Relaxed point defects in Zn2PCl (Pna21)

Each is one defect in a periodic cell, named by the atoms that it adds and removes. Nearby atoms may have rearranged, and its site needn't be the most stable one. Unless it was free, the lattice is the bulk crystal's, which may come from another functional.

Li in place of one Zn atom (Cl12LiP12Zn23, charge +1), relaxed in r2SCAN:
48
Lattice="-6.9952 0 6.4665 0 -7.7743 6.4665 6.9952 7.7743 6.4665" pbc="T T T"
Zn 0.438 0.791 2.238
P -0.589 -0.837 3.43
Zn 2.602 4.043 5.399
Zn 0.308 -0.547 5.489
Zn -4.091 1.091 5.746
Zn -0.654 -5.16 5.805
Zn -0.541 2.795 5.961
Cl 0.727 -2.737 6.541
Cl -2.973 -1.018 6.491
P 1.109 1.334 6.648
P 3.178 2.185 6.554
Zn -3.399 3.124 8.562
Zn 3.234 3.005 8.655
Zn -2.997 -4.606 8.823
Zn 0.513 0.771 8.796
Zn -2.888 -1.197 8.904
Zn 0.534 -2.594 9.067
Zn 4.244 6.672 9.196
Zn -6.36 -2.648 9.251
Zn 4.097 -1.312 9.305
Zn 0.663 5.333 9.428
Cl -4.135 0.947 9.541
P -4.161 -2.882 9.746
P -0.779 -0.842 9.699
P 2.857 4.933 9.74
Cl -3.974 -6.791 9.751
Cl -0.597 -4.785 9.806
P 2.671 -2.984 9.755
Cl 6.441 3.022 9.808
Cl -0.456 3.078 9.874
Cl 2.762 0.905 9.954
Li -3.606 0.216 11.667
Zn -3.736 -3.233 11.943
Zn 3.424 4.655 11.903
Zn -0.436 -0.75 11.96
Zn 0.038 2.833 12.105
Zn 2.898 1.123 12.61
P -2.736 -5.013 12.93
P -6.233 -6.761 12.955
Cl 0.506 -2.832 12.967
P 4.238 2.911 13.039
Cl -2.66 -1.281 13.124
P 0.662 0.929 13.071
Cl 0.116 4.874 13.123
Cl 4.164 -0.906 13.162
Zn 0.108 0.946 15.263
P -0.802 -0.815 16.349
Zn -0.575 -0.633 18.606

Li in place of one Zn atom (Cl12LiP12Zn23, atomic moments summing to 0.5 μB), relaxed in r2SCAN:
48
Lattice="-6.9952 0 6.4665 0 -7.7743 6.4665 6.9952 7.7743 6.4665" pbc="T T T"
P 0.614 0.646 0.599
P -0.727 -0.795 2.844
Li 0.872 1.256 3.052
Zn -0.388 -0.489 5.062
Zn 3.07 4.631 5.516
Zn -0.631 2.744 5.831
Zn 2.994 1.104 5.956
P 0.736 0.964 6.361
Cl -2.885 -1.024 6.537
Zn -4.199 1.039 6.518
P 4.199 2.94 6.508
Zn -0.597 -5.267 6.612
Cl 0.627 -3.133 6.594
Zn 0.158 0.696 8.534
Zn -3.491 -4.686 8.673
Zn -2.943 3.239 8.764
Zn 4.047 3.165 8.76
Zn 4.028 6.708 8.944
Zn -6.505 -2.698 9.011
Zn 0.682 -2.679 9.071
Zn 0.69 5.095 9.142
Zn -2.874 -1.336 9.176
Zn 4.169 -1.127 9.301
Cl -4.204 -6.796 9.686
P 2.832 -2.899 9.744
P -0.708 -1.007 9.704
Cl 3.024 1.003 9.733
Cl -0.548 2.939 9.659
Cl 6.395 2.959 9.652
P 2.885 4.887 9.704
P -4.367 -2.915 9.773
Cl -0.601 -4.696 9.856
Cl -3.788 0.996 9.856
Zn -0.45 -0.735 11.95
Zn 3.312 4.663 11.907
Zn -4.043 -3.325 11.98
Zn -0.185 7.008 11.966
Zn 2.858 1.173 12.252
Zn -0.639 2.704 12.352
Cl 3.924 -0.981 12.914
P 0.692 0.966 12.905
Cl 0.641 4.778 12.911
P -2.815 -4.94 12.996
Cl 0.534 -2.932 12.992
Cl -2.862 -1.008 12.967
P 4.183 2.875 12.995
Zn 0.434 0.814 15.162
P -0.612 -0.913 16.226

Li in place of one Zn atom (Cl24LiP24Zn47, charge -1), relaxed in r2SCAN:
96
Lattice="6.9952 7.7743 -6.4665 -6.9952 -7.7743 -6.4665 -13.9904 7.7743 0" pbc="T T T"
Zn 0.356 0.699 -10.735
Zn -10.143 3.14 -10.651
Zn -6.644 0.756 -10.629
Zn -3.098 3.125 -10.625
Zn -2.911 -1.201 -10.292
Zn -9.879 6.604 -10.312
Zn -13.372 5.05 -10.187
Zn -6.397 5.075 -10.216
Cl -11.102 8.718 -9.793
P -4.274 -2.905 -9.652
Cl -0.654 2.881 -9.676
P -14.723 6.799 -9.653
P -7.744 -0.942 -9.609
Cl -11.072 0.977 -9.599
Cl -4.095 0.973 -9.602
Cl -14.468 2.905 -9.584
Cl -7.571 2.916 -9.593
P -4.218 4.839 -9.634
P -11.18 4.871 -9.622
P -7.72 6.816 -9.62
Zn -3.794 -3.139 -7.451
Zn 3.265 4.442 -7.506
Zn -14.246 7.235 -7.482
Zn -10.852 -3.155 -7.404
Zn -14.338 -0.762 -7.402
Zn -7.362 -0.774 -7.382
Zn -10.808 4.61 -7.4
Zn -3.868 4.633 -7.403
Zn -0.327 6.976 -7.369
Zn -7.414 7.057 -7.38
Li -10.857 8.586 -7.355
Zn -7.614 -5.067 -7.053
Zn -18.057 1.206 -7.133
Zn -11.082 1.143 -7
Zn -4.109 1.143 -7
Zn -14.528 2.717 -7.029
Zn -7.574 2.702 -6.998
Zn -4.078 8.943 -7.001
Zn 2.911 8.914 -6.988
Zn -0.575 10.478 -7.019
Zn -0.632 2.617 -6.908
Zn -7.561 10.531 -6.851
P -6.243 -6.782 -6.477
P -9.779 -4.873 -6.397
Cl -13.395 -2.926 -6.365
Cl -6.458 -2.916 -6.383
Cl -16.881 -0.991 -6.395
Cl -9.903 -1.006 -6.359
Cl -2.987 -0.995 -6.375
P -13.255 0.946 -6.386
P -6.281 0.946 -6.382
P 0.901 1.057 -6.414
P -16.72 2.913 -6.443
P -9.754 2.874 -6.39
P -2.811 2.903 -6.394
Cl -13.339 4.837 -6.386
Cl -6.386 4.841 -6.374
Cl -2.917 6.781 -6.361
Cl 4.13 6.816 -6.385
P -6.246 8.733 -6.383
P 0.728 8.731 -6.389
P -9.76 10.533 -6.43
P -2.754 10.688 -6.405
Cl -6.314 12.681 -6.373
Cl 0.492 4.893 -6.328
Cl -9.778 6.669 -6.349
Zn 0.172 0.612 -4.358
Zn -10.268 10.957 -4.306
Zn -6.643 0.732 -4.156
Zn -13.652 0.773 -4.16
Zn -17.18 3.122 -4.239
Zn -3.116 3.138 -4.157
Zn -10.169 3.157 -4.183
Zn -6.644 8.516 -4.159
Zn -6.48 -2.762 -3.771
Zn -2.975 -1.221 -3.795
Zn -13.413 5.009 -3.829
Zn -6.395 5.054 -3.78
Zn 0.544 5.091 -3.814
Zn -9.901 6.602 -3.766
Zn -2.913 6.598 -3.774
Zn -9.904 -1.176 -3.744
P -4.29 -2.964 -3.193
Cl -14.571 2.891 -3.19
Cl -0.674 2.921 -3.165
P -11.238 4.866 -3.159
P -4.224 4.85 -3.161
P -14.779 6.723 -3.195
P -7.717 6.785 -3.156
P -7.728 -0.974 -3.132
Cl -11.077 0.974 -3.13
Cl -4.099 0.956 -3.14
Cl -7.561 2.896 -3.135
Cl -10.999 8.736 -3.124
Zn -14.35 7.063 -0.999
Zn -10.883 4.621 -0.929
